Relaxed surfaces of MnPt (P4/mmm)

Miller indices refer to the conventional cell with roughly a = 2.8 Å, c = 3.7 Å. A slab's termination, or an adsorbate's site, needn't be the most stable one. Unless it was free, the lattice is the bulk crystal's, which may come from another functional.

A (101) slab with O added as an adsorbate (Mn24OPt24), relaxed in r2SCAN with the first 24 atoms held:
49
Lattice="7.8937 4.8337 0 -0.4929 9.6673 0 0 0 21.0015" pbc="T T F"
Mn 3.848 2.356 5.816
Mn 2.368 4.773 5.816
Mn 7.795 4.773 5.816
Mn 0.888 7.19 5.816
Mn 6.315 7.19 5.816
Mn 4.835 9.607 5.816
Pt 1.11 2.341 5.96
Pt 5.057 4.758 5.96
Pt 3.577 7.175 5.96
Pt 2.097 9.592 5.96
Pt 7.524 9.592 5.96
Pt 6.044 12.009 5.96
Mn 1.487 0.91 8.131
Mn 0.007 3.327 8.131
Pt 2.733 3.335 8.112
Mn 5.434 3.327 8.131
Mn 3.954 5.744 8.131
Pt 1.253 5.752 8.112
Pt 6.68 5.752 8.112
Pt -0.227 8.169 8.112
Mn 2.474 8.161 8.131
Pt 5.2 8.169 8.112
Pt 3.72 10.586 8.112
Mn 6.421 10.578 8.131
Mn -0.011 6.639 10.348
Mn 3.935 9.057 10.348
Pt 0.206 1.787 10.4
Mn 2.947 1.813 10.352
Mn 1.475 4.218 10.352
Pt 4.183 4.223 10.384
Mn 6.897 4.228 10.363
Pt 2.688 6.61 10.422
Mn 5.422 6.638 10.363
Pt 1.218 9.039 10.382
Pt 6.632 9.06 10.382
Pt 5.137 11.474 10.422
Pt 1.817 2.774 12.508
Pt 0.398 5.219 12.521
Pt 4.33 7.675 12.517
Pt 2.857 10.066 12.521
Pt 6.832 12.452 12.517
Pt 5.906 5.278 12.569
Mn 3.074 5.213 12.749
Mn 1.616 7.625 12.691
Mn 7.02 7.652 12.676
Mn 0.14 10.024 12.676
Mn 5.553 10.057 12.691
Mn 4.068 12.452 12.749
O 4.405 4.359 13.771
